Relaxed structures from a DFT study of a free-standing 0.18 nm thick (111) film of Mo (Im-3m); 2 atomic layers

They can include metastable forms, forms that only their symmetry keeps from distorting, and reference structures, such as a clean host or a free molecule. Many lattices were held, and may come from another functional.

A film (2 Mo atoms), relaxed in PBEsol:
2
Lattice="4.4605 0 0 2.2303 3.8629 0 0 0 15.9" pbc="T T F"
Mo 2.23 1.288 7.669
Mo 0 0 8.231

A film (2 Mo atoms), relaxed in r2SCAN:
2
Lattice="4.4605 0 0 2.2303 3.8629 0 0 0 15.9" pbc="T T F"
Mo 2.23 1.288 7.652
Mo 0 0 8.248
